Relaxed surfaces of Ba4Ag3Si20 (R3c)

Miller indices refer to the conventional cell with roughly a = 14.9 Å, c = 18.2 Å. A slab's termination, or an adsorbate's site, needn't be the most stable one. Unless it was free, the lattice is the bulk crystal's, which may come from another functional.

A (10-11) slab (6 Ag, 8 Ba and 40 Si atoms), relaxed in r2SCAN with the first 21 atoms held:
54
Lattice="10.4894 0 0 -0.0454 10.4893 0 0 0 25.1508" pbc="T T F"
Si 10.378 5.243 10.577
Ba 5.026 10.444 10.629
Si 5.139 6.475 11.223
Si 1.79 8.472 11.232
Si 1.896 1.828 11.261
Si 8.392 1.826 11.304
Ag 5.153 3.93 11.268
Si 8.425 8.462 11.294
Si 10.378 7.231 11.906
Ag 10.398 3.189 12.006
Ba 2.522 5.189 13.145
Si 7.153 1.136 13.243
Si 3.132 1.221 13.243
Si 5.198 7.736 13.23
Si 7.186 9.066 13.244
Ag 3.144 9.166 13.247
Si 5.133 2.491 13.316
Ba 7.767 5.059 13.273
Ba 10.395 10.441 13.281
Si 10.367 7.152 14.466
Si 10.383 3.132 14.551
Si 2.393 10.436 7.866
Ba 5.192 5.137 7.958
Si 6.41 8.332 7.97
Ag 3.92 8.493 8.002
Si 6.255 1.829 8.121
Si 3.868 1.779 8.169
Si 7.47 10.335 8.237
Ba 10.434 7.784 8.257
Ba 10.407 2.625 8.472
Si 1.886 5.192 9.244
Si 8.39 5.18 9.233
Si 3.154 3.25 9.896
Si 7.132 3.201 9.877
Si 7.097 7.096 9.904
Si 3.158 7.056 9.957
Si 1.171 10.41 9.972
Si 9.051 10.405 10.057
Si 8.361 1.962 15.135
Si 8.355 8.283 15.125
Si 1.839 1.821 15.192
Si 1.76 8.469 15.237
Si 5.177 3.748 15.346
Si 5.21 6.431 15.264
Si 10.463 5.151 15.772
Ba 4.689 10.373 16.024
Si 3.279 7.138 16.433
Ag 9.131 10.357 16.378
Si 3.226 3.201 16.484
Si 7.133 3.264 16.546
Si 2.135 5.19 16.532
Si 1.147 10.384 16.477
Si 7.075 7.049 16.584
Ag 8.467 5.173 17.251

A (10-11) slab (6 Ag, 8 Ba and 40 Si atoms), relaxed in r2SCAN with the first 21 atoms held:
54
Lattice="10.4894 0 0 -0.0454 10.4893 0 0 0 26.2042" pbc="T T F"
Si 3.22 7.094 11.147
Si 1.208 10.434 11.138
Si 3.226 3.24 11.209
Si 7.08 3.178 11.219
Si 7.065 7.172 11.177
Ag 9.152 10.438 11.183
Si 1.986 5.188 11.821
Ag 8.434 5.19 11.921
Si 2.514 0.009 13.145
Ba 10.422 7.812 13.06
Si 6.395 1.936 13.158
Si 3.835 2.003 13.159
Ba 10.316 2.567 13.188
Ba 5.196 5.219 13.196
Si 6.453 8.405 13.158
Ag 3.907 8.451 13.162
Si 7.714 10.412 13.231
Si 1.908 5.176 14.381
Si 8.377 5.175 14.466
Si 3.148 3.233 15.063
Si 7.141 3.191 15.065
Si 5.155 7.723 7.811
Ba 10.373 0.029 7.859
Si 3.086 1.158 7.914
Ag 3.188 9.188 7.891
Si 7.03 1.006 8.101
Si 5.057 2.233 8.212
Si 6.927 9.15 8.209
Ba 7.885 5.171 8.403
Si 10.404 3.124 9.229
Si 10.41 7.167 9.414
Si 1.87 1.885 9.836
Si 8.42 1.889 9.816
Si 8.472 8.439 9.838
Si 5.138 6.443 9.861
Si 1.785 8.453 9.895
Si 5.151 3.887 9.961
Si 0.023 5.079 10.55
Ba 5.025 10.311 10.688
Si 3.209 7.104 15.136
Si 7.06 7.13 15.124
Si 9.014 10.475 15.244
Si 1.29 0.089 15.27
Si 10.39 5.195 15.697
Ba 5.052 10.179 15.913
Ag 5.198 4.139 16.319
Si 8.547 1.97 16.391
Si 10.429 7.391 16.419
Si 8.471 8.514 16.368
Si 1.884 8.556 16.4
Si 5.136 6.663 16.487
Si 2.264 1.801 16.665
Ag 0.156 3.048 17.014
Ba 2.504 5.438 17.868

A (11-23) slab (18 Ag, 24 Ba and 120 Si atoms), relaxed in r2SCAN with the first 66 atoms held:
162
Lattice="10.4894 0 0 0.0454 23.4954 0 0 0 29.829" pbc="T T F"
Si 3.881 10.344 12.104
Si 3.272 12.643 12.331
Si 7.125 12.606 12.28
Si 5.224 14.018 12.329
Ba 7.858 16.398 12.525
Ba 10.361 10.572 12.621
Ba 2.613 16.571 12.583
Ba 10.513 22.435 12.563
Ba 10.486 4.705 12.651
Si 3.251 20.247 12.846
Si 5.229 18.866 12.866
Si 7.171 20.3 12.855
Si 6.543 22.614 13.137
Ag 3.998 22.631 13.18
Si 8.438 7.314 13.434
Si 1.942 7.353 13.417
Ba 5.223 2.323 13.686
Si 7.198 5.272 13.692
Si 0.044 14.156 13.739
Si 3.178 5.311 13.768
Si 10.469 18.596 13.848
Si 1.253 1.836 14.039
Si 7.186 9.178 14.023
Ag 9.197 1.797 14.063
Si 3.193 9.199 14.06
Si 2.032 12.973 14.345
Ag 8.479 12.885 14.392
Si 5.213 15.231 14.584
Si 8.516 19.697 14.672
Si 1.881 19.757 14.653
Si 5.179 5.817 14.934
Si 10.457 16.275 14.931
Si 5.288 17.642 14.896
Si 2.514 0.073 15
Ag 10.443 7.301 14.967
Ba 5.241 11.759 14.992
Si 7.804 23.453 14.962
Si 1.881 3.86 15.197
Si 8.45 3.908 15.221
Ag 5.199 8.293 15.297
Si 8.422 10.606 15.525
Si 1.953 10.682 15.487
Si 3.265 14.433 15.744
Si 7.11 14.442 15.826
Si 1.196 21.735 15.834
Si 9.125 21.675 15.865
Si 10.429 5.003 16.063
Si 7.276 18.228 16.09
Ba 5.116 21.183 16.143
Si 10.423 9.502 16.157
Ag 3.234 18.271 16.18
Si 8.51 16.221 16.337
Si 1.866 16.165 16.398
Si 6.395 0.929 16.727
Si 3.835 0.958 16.787
Si 7.08 3.22 16.963
Si 3.226 3.257 17.014
Si 5.179 4.632 17.012
Ba 7.812 7.012 17.208
Ba 10.468 13.049 17.246
Ba 10.316 1.186 17.304
Ba 2.568 7.185 17.266
Ba 10.486 18.814 17.333
Si 5.184 9.48 17.548
Si 3.205 10.861 17.528
Si 7.126 10.914 17.538
Ba 0.173 14.217 8.033
Si 3.185 6.421 8.249
Ba 10.51 19.746 8.307
Ba 2.653 2.663 8.437
Si 5.076 5.134 8.535
Si 6.941 6.439 8.483
Si 6.497 8.675 8.537
Ag 4.018 8.74 8.554
Si 3.339 14.607 8.944
Si 3.192 18.991 8.89
Si 8.588 16.805 9.044
Si 0.041 0.015 9.06
Si 10.346 4.294 9.077
Ba 5.377 11.924 9.233
Si 7.281 14.892 9.228
Si 1.351 11.259 9.281
Si 2.528 16.831 9.334
Ag 9.342 11.198 9.461
Si 7.156 18.481 9.55
Si 1.706 5.608 9.849
Ag 8.586 22.244 9.81
Si 1.982 22.411 9.771
Si 8.564 5.594 9.952
Ba 5.211 21.301 10.032
Si 5.207 1.319 10.204
Si 10.397 2.139 10.273
Si 7.843 9.371 10.307
Si 2.475 9.507 10.337
Si 5.19 15.251 10.286
Ag 0.221 16.727 10.311
Si 5.332 3.664 10.355
Ag 4.921 17.777 10.427
Si 1.996 13.228 10.463
Si 8.497 13.364 10.521
Si 2.058 20.077 10.771
Si 8.431 19.946 10.876
Si 3.231 0.373 11.133
Si 1.174 7.586 11.113
Si 7.099 0.348 11.17
Si 9.178 7.568 11.173
Si 0.039 14.408 11.362
Ag 3.192 4.23 11.505
Si 7.343 4.176 11.451
Ba 5.158 7.127 11.526
Si 10.509 18.931 11.511
Si 1.823 2.11 11.741
Si 8.513 2.115 11.694
Si 6.466 10.329 12.058
Si 6.501 13.22 17.839
Ag 3.929 13.247 17.85
Si 8.452 21.409 18.127
Si 2.004 21.515 18.103
Ba 5.105 16.417 18.332
Si 7.222 19.331 18.332
Si 10.431 4.8 18.416
Si 3.153 19.419 18.46
Si 10.488 9.177 18.566
Si 7.213 23.308 18.747
Si 1.251 15.939 18.764
Ag 9.192 15.857 18.766
Si 3.083 23.479 18.807
Ag 8.375 3.515 19.027
Si 1.94 3.594 18.962
Si 5.135 5.877 19.237
Si 8.538 10.281 19.337
Si 1.847 10.387 19.38
Si 5.269 8.275 19.551
Si 5.217 19.798 19.559
Ag 10.513 21.416 19.624
Ag 5.092 22.288 19.621
Si 10.487 6.88 19.707
Si 7.802 13.978 19.694
Si 2.542 14.173 19.735
Si 1.834 17.96 19.944
Si 8.57 18.021 19.878
Ba 5.197 2.401 19.957
Si 8.4 1.285 20.136
Si 3 5.339 20.084
Si 1.85 1.497 20.241
Si 7.107 5.145 20.336
Si 1.052 12.387 20.275
Si 9.263 12.27 20.359
Si 10.384 0.206 20.468
Si 8.29 7.032 20.572
Ba 5.037 11.67 20.554
Ag 3.069 8.665 20.701
Si 10.437 19.193 20.719
Si 7.172 8.995 20.785
Si 6.335 15.032 21.208
Si 6.869 17.217 21.199
Si 1.689 6.721 21.39
Si 3.963 15.047 21.407
Si 3.519 17.265 21.386
Ba 7.787 21.028 21.48
Ba 10.315 3.788 21.633
Si 5.242 18.764 21.726

A (02-21) slab (12 Ag, 16 Ba and 80 Si atoms), relaxed in r2SCAN with the first 43 atoms held:
108
Lattice="14.8021 0 0 -7.3368 12.8559 0 0 0 27.3146" pbc="T T F"
Ba -7.309 12.84 11.403
Si 7.396 4.363 11.743
Ag 1.441 6.742 11.81
Si -2.227 8.38 11.803
Si 0.889 10.738 11.83
Si 12.543 2.408 12.446
Si -0.038 3.23 12.441
Si 3.172 0.8 12.489
Si -4.638 11.289 12.502
Si 4.641 11.346 12.524
Ag 6.549 9.695 12.555
Ba 3.643 4.244 12.828
Si 11.134 4.304 12.822
Si 5.516 7.445 12.922
Ba 9.194 7.449 12.853
Si 5.484 1.042 12.957
Ba 9.162 1.109 12.977
Si -2.291 6.264 13.244
Si 2.762 10.178 13.224
Si -0.059 5.381 13.312
Si 3.204 7.807 13.306
Si -2.732 10.182 13.287
Si -0.917 11.733 13.35
Si 12.479 0.347 13.965
Ag 1.409 1.859 13.989
Si 8.343 10.776 14.002
Si 7.312 4.291 14.061
Ba 0.06 8.561 14.436
Ag 9.693 3.984 14.842
Si 6.452 6.357 14.835
Si 7.374 12.847 14.775
Si 5.949 2.482 14.863
Si 0.909 5.425 15.522
Si -2.792 7.009 15.473
Si 2.731 7.01 15.535
Si -3.179 9.345 15.479
Ag 2.324 10.939 15.587
Si -0.057 11.778 15.556
Ba -1.848 3.31 15.86
Si 9.278 9.629 15.854
Ba 5.585 9.755 15.885
Si 11.102 0.096 15.954
Si 1.845 3.297 15.99
Si 14.641 0.041 8.046
Si -3.114 7.776 7.982
Ba 7.379 4.192 8.355
Ag 1.086 9.927 8.496
Si -0.96 8.422 8.618
Si -0.872 2.123 8.795
Si 5.939 11.206 8.799
Ag -5.161 12.526 8.761
Si 1.045 7.322 9.162
Si 4.234 5.162 9.48
Ag 9.837 6.579 9.467
Si 8.32 1.043 9.628
Si 7.51 7.441 9.558
Si 4.614 2.925 9.79
Si 1.932 5.245 9.821
Si 10.012 2.471 9.95
Ba -1.664 5.255 9.878
Ba -1.844 11.797 9.869
Si 1.956 11.785 9.861
Si -3.705 8.696 10.018
Ba 4.104 8.684 9.974
Si 7.404 9.719 10.087
Si 12.128 1.612 10.239
Si 0.871 3.071 10.198
Si 2.785 1.642 10.257
Si -5.129 10.5 10.273
Si 4.3 12.137 10.301
Si 9.674 4.545 10.937
Si 6.042 6.161 10.923
Si -0.087 8.702 10.92
Ag 6.546 2.097 10.969
Ba -3.735 12.834 15.753
Si 7.299 1.141 16.335
Si 4.647 5.92 16.29
Si 10.142 5.944 16.333
Si 8.277 7.456 16.333
Si 9.618 1.92 16.368
Si 4.185 3.568 16.472
Si -1.444 10.37 16.892
Ag -0.841 6.511 17.015
Si 2.086 8.843 17.049
Si 14.795 0.007 17.126
Ba 7.489 4.307 17.829
Si 0.959 2.076 17.894
Si 5.218 12.578 17.858
Si -0.11 8.731 17.989
Ag -5.8 11.063 17.953
Si 10.925 4.89 18.323
Ag 5.862 1.104 18.393
Si 5.114 6.852 18.403
Si 10.252 2.673 18.531
Si 7.332 7.588 18.518
Si 3.882 8.785 18.475
Ba 1.705 12.006 18.692
Si 4.593 3.232 18.807
Ba 1.884 5.51 18.789
Ba -3.622 8.364 18.793
Si 12.279 1.742 18.901
Si -1.667 5.152 18.861
Si 7.205 9.845 18.943
Si 3.02 1.551 19.001
Si -1.658 11.527 18.952
Si -3.9 12.125 19.037
Si -0.739 3.071 19.301
Si 5.042 10.62 19.3

A (12-32) slab (18 Ag, 24 Ba and 120 Si atoms), relaxed in r2SCAN with the first 54 atoms held:
162
Lattice="14.8021 0 0 -0.0643 18.1942 0 0 0 28.2266" pbc="T T F"
Si 3.14 4.94 12.215
Si 11.527 14.081 12.185
Ba 5.489 13.559 12.432
Si 9.182 13.688 12.445
Si 7.28 1.125 12.534
Si 7.299 10.14 12.504
Ba 9.13 4.487 12.572
Si 5.452 4.556 12.576
Si 8.194 7.911 12.566
Si 6.356 17.113 12.574
Si 11.945 7.106 13.018
Si 2.666 7.168 13.017
Si 2.634 16.265 13.017
Si 11.913 16.286 12.959
Ag 1.377 3.442 13.276
Si 5.078 10.143 13.327
Si 13.285 12.56 13.258
Ag 9.66 1.154 13.373
Si 0.813 17.763 13.532
Ag 13.854 8.653 13.597
Si 8.162 15.591 13.566
Si 6.388 6.467 13.668
Si 12.447 4.876 13.757
Si 2.177 14.034 13.818
Si 5.916 2.563 13.892
Ag 8.745 11.685 13.879
Si 4.572 7.95 14.125
Si 10.067 7.975 14.067
Si 4.54 17.047 14.125
Si 10.035 16.984 14.129
Ba 12.922 1.45 14.557
Si 14.679 4.941 14.64
Si 0.845 7.151 14.601
Ba 1.697 10.671 14.627
Si 14.701 13.951 14.609
Ag 13.822 16.314 14.611
Si 1.813 1.419 14.683
Si 12.821 10.651 14.693
Si 10.509 10.183 14.935
Si 4.158 1.043 14.966
Si 5.014 11.657 15.391
Si 9.61 2.597 15.469
Si 3.637 13.646 15.646
Si 7.267 14.786 15.645
Si 7.332 3.371 15.656
Si 11.07 4.449 15.717
Si 7.248 5.688 15.733
Ba 7.364 9.095 15.749
Si 7.246 12.467 15.749
Ba 10.947 13.701 15.672
Ba 7.332 18.192 15.749
Ba 3.578 4.455 15.777
Si 5.046 15.559 15.924
Ag 9.628 6.469 16.041
Si 10.508 10.791 7.969
Si 14.727 7.164 8.155
Si 0.532 13.985 8.243
Si 1.805 1.566 8.253
Si 4.08 1.84 8.258
Ba 13.248 1.35 8.362
Si 13.995 4.994 8.363
Si 14.482 16.117 8.358
Si 12.7 10.645 8.534
Ba 1.649 10.8 8.615
Si 4.53 13.308 8.778
Si 4.657 3.901 9.05
Ag 8.71 9.479 9.009
Si 10.152 12.794 9.01
Ag 2.219 7.256 9.111
Si 12.286 16.297 9.131
Si 10.026 4.169 9.214
Si 5.746 0.575 9.255
Si 0.909 3.535 9.287
Si 8.36 5.659 9.442
Si 13.714 12.626 9.385
Ag 6.502 14.725 9.367
Ag 1.276 17.666 9.434
Si 9.674 1.919 9.534
Si 13.344 8.56 9.51
Si 2.503 14.076 9.659
Si 12.117 4.96 9.811
Si 4.899 11.314 9.823
Si 11.893 14.075 9.846
Si 2.771 4.892 9.855
Si 7.372 1.898 10.294
Si 7.156 10.975 10.305
Si 8.262 13.122 10.281
Ag 6.586 4.298 10.353
Si 9.281 7.52 10.431
Ba 5.552 7.628 10.384
Si 5.376 16.727 10.392
Ba 9.154 16.886 10.488
Si 3.046 16.246 10.587
Si 11.627 7.142 10.651
Si 12.463 17.726 11.135
Si 2.222 8.672 11.193
Si 14.769 2.665 11.333
Si 14.724 9.389 11.32
Si 14.793 0.33 11.414
Si 11.147 1.547 11.369
Si 14.546 11.719 11.404
Ba 3.41 1.44 11.548
Ba 0.007 6.036 11.494
Ba 14.705 15.161 11.485
Si 12.562 3.457 11.635
Ba 10.998 10.442 11.607
Si 3.557 10.567 11.598
Ag 2.122 12.592 11.747
Si 4.102 8.024 16.437
Si 10.482 17.063 16.481
Ba 12.858 7.54 16.619
Ba 1.735 16.632 16.679
Si 14.704 3.992 16.797
Si 1.771 7.546 16.754
Si 14.675 13.175 16.827
Si 0.795 1.76 16.912
Si 13.743 11 16.879
Si 12.805 16.679 16.862
Si 4.439 10.231 17.239
Si 4.548 0.993 17.325
Si 10.09 1.109 17.339
Si 10.006 10.158 17.317
Si 5.817 6.536 17.501
Si 12.451 3.978 17.601
Ag 8.716 15.561 17.559
Ag 2.255 13.193 17.7
Si 8.275 11.722 17.826
Ag 6.4 2.565 17.88
Si 0.794 9.499 17.895
Si 5.059 16.966 18.014
Si 13.759 0.348 18.062
Si 9.271 7.938 18.125
Ag 1.325 5.524 18.183
Si 13.334 14.69 18.158
Si 11.92 11.001 18.418
Si 2.655 1.781 18.48
Si 11.966 1.856 18.516
Si 2.651 10.843 18.547
Si 9.467 13.563 18.64
Si 5.302 4.566 18.748
Ba 5.58 13.628 18.684
Si 8.182 1.118 18.838
Ba 8.97 4.552 18.78
Ag 6.511 10.098 18.782
Si 7.358 17.155 18.768
Si 3.09 4.079 19.002
Si 7.107 7.663 19.17
Si 11.661 13.236 19.205
Si 12.341 5.575 19.462
Si 11.07 7.514 19.486
Si 2.231 14.939 19.464
Si 14.441 6.496 19.558
Ba 3.516 7.667 19.744
Si 0.058 15.722 19.713
Si 12.451 9.247 19.842
Ba 10.893 16.878 19.779
Si 3.716 16.643 19.923
Si 14.694 8.748 20.014
Ag 1.924 0.058 20.12
Ba 14.666 2.986 20.149
Ba 0.096 12.202 20.102
Si 14.188 17.865 20.315

A (13-41) slab (18 Ag, 24 Ba and 120 Si atoms), relaxed in r2SCAN with the first 63 atoms held:
162
Lattice="14.8021 0 0 -7.2725 22.2563 0 0 0 27.3315" pbc="T T F"
Ag -0.852 4.046 11.65
Ag 6.582 9.577 11.555
Si 7.408 15.12 11.602
Si 7.441 20.692 11.626
Si 10.605 2.025 11.858
Si 6.077 18.734 11.905
Si 2.763 5.594 12.034
Si 12.042 5.644 12.07
Si 9.739 11.895 12.225
Si -3.572 16.14 12.305
Ag -4.981 20.184 12.295
Si 10.163 4.328 12.425
Ba 3.739 16.1 12.351
Si 4.669 4.315 12.487
Si 6.045 13.423 12.619
Si 3.236 7.875 12.666
Si 13.853 0.213 12.934
Si 7.46 11.506 12.919
Si 7.493 17.056 12.878
Si 6.484 5.79 12.97
Si -2.195 9.434 13.063
Ba -1.72 19.258 13.09
Ba 7.461 2.442 13.15
Si 5.548 7.981 13.183
Ba 9.226 8.039 13.219
Si -5.031 17.795 13.172
Si 1.973 19.211 13.211
Si 0.942 4.692 13.337
Si 0.026 10.227 13.282
Si 1.038 21.386 13.341
Si 0.058 15.833 13.402
Ag 1.505 13.778 13.632
Si 4.609 0.666 13.726
Si 4.318 19.354 13.66
Si 10.132 0.651 13.785
Ba 3.707 11.096 13.93
Si -3.604 11.156 13.941
Si -2.259 7.037 13.962
Si -2.163 15.355 14.071
Si 4.765 21.628 14.238
Si -4.542 21.677 14.278
Si 4.222 2.913 14.368
Ag 1.473 8.485 14.398
Si 0.857 0.883 14.622
Si -0.027 6.473 14.645
Si 0.005 12.059 14.706
Si 0.953 17.617 14.74
Si 1.877 3.084 14.807
Ba 9.258 14.173 14.828
Ba 12.986 3.197 14.871
Ag 9.725 4.417 14.906
Si -2.226 12.927 14.882
Si 5.58 14.151 14.893
Ba 7.557 19.755 14.902
Si 7.344 5.233 15.105
Si 7.376 10.805 15.13
Ag -0.755 21.946 15.058
Ag 6.614 16.415 15.153
Si 6.013 8.847 15.408
Si 3.269 14.394 15.361
Si -4.574 17.964 15.537
Si 4.705 18.013 15.573
Si 9.674 2.008 15.728
Ag 2.413 1.759 7.777
Si 0.142 2.76 8.099
Si -0.12 8.399 8.215
Si -1.487 6.55 8.455
Si -5.087 21.728 8.653
Ag 2.193 7.705 8.798
Si 4.875 14.042 8.785
Si 3.616 3.573 8.867
Si 3.084 15.491 9.003
Ba 11.251 3.904 9.076
Si 13.582 1.252 9.236
Si -0.033 4.785 9.293
Si 3.497 17.688 9.382
Si -0.823 10.22 9.496
Ba 7.427 12.154 9.526
Si 7.589 21.56 9.475
Si 5.783 18.066 9.594
Si 7.282 3.602 9.679
Si 2.301 5.298 9.682
Si 9.357 6.753 9.744
Ba 5.513 6.824 9.8
Si 6.104 15.755 9.788
Ba -5.648 18.096 9.82
Si -2.183 19.237 9.762
Si 1.171 14.672 9.959
Si 8.413 8.811 10.101
Si -0.012 19.912 10.065
Ag 8.708 1.555 10.199
Si 11.704 7.049 10.172
Si -3.646 21.005 10.369
Ba 3.962 21.058 10.446
Si 4.662 10.551 10.507
Si 5.155 2.932 10.559
Si 10.088 10.26 10.576
Si -2.113 17.071 10.638
Si -2.622 9.311 10.73
Si 2.819 9.254 10.753
Si 4.308 12.825 10.831
Ag 1.684 18.412 10.834
Si 0.943 10.704 11.078
Si 0.107 16.446 11.124
Si 8.24 5.177 11.19
Si -0.005 21.917 11.192
Si 5.051 0.547 11.348
Ba 1.771 1.77 11.297
Si 1.988 12.926 11.316
Ba 0.068 7.394 11.41
Ba -1.504 13.043 11.422
Si 12.937 1.803 11.462
Ag 9.795 14.286 11.473
Ba 3.617 6.171 15.456
Si 11.198 6.225 15.83
Ag 9.772 10.194 15.81
Si 5.925 3.566 15.946
Si -2.688 16.661 15.993
Si 2.797 16.714 16.028
Si -4.03 20.185 16.143
Si 7.511 7.215 16.333
Si -0.823 18.1 16.315
Si -1.715 20.187 16.43
Si 7.261 1.698 16.54
Si 6.448 12.562 16.453
Ba -1.697 9.117 16.554
Ba 1.983 20.466 16.588
Si 5.262 21.821 16.626
Si -0.049 0.432 16.817
Si 9.757 7.866 16.783
Si 2.113 9.103 16.762
Si 1.056 11.301 16.787
Si 0.046 5.766 16.913
Ba 0.207 14.891 16.853
Si 8.275 17.249 16.874
Si 2.898 12.743 17.011
Ba 3.817 0.988 17.216
Ag 1.772 3.894 17.23
Si 4.426 9.359 17.186
Si -2.865 13.17 17.198
Si 9.979 11.987 17.429
Si 5.253 19.485 17.356
Si 11.111 1.313 17.464
Si 12.626 5.378 17.617
Ag 6.097 5.732 17.789
Si 4.749 11.642 17.804
Ag -5.881 20.815 17.8
Si -3.252 15.359 17.874
Si 9.242 15.429 17.857
Si 0.018 2.428 17.996
Si 12.626 3.033 18.001
Si 8.201 13.365 17.99
Ba 5.374 15.583 18.011
Ba 9.425 4.502 18.144
Si 1.483 7.246 18.084
Ag -0.919 11.955 18.148
Si 6.325 3.201 18.307
Si 4.026 4.114 18.336
Si 7.324 18.968 18.278
Ba 7.691 9.87 18.533
Si 5.189 7.808 18.869
Si 3.46 6.299 19.046
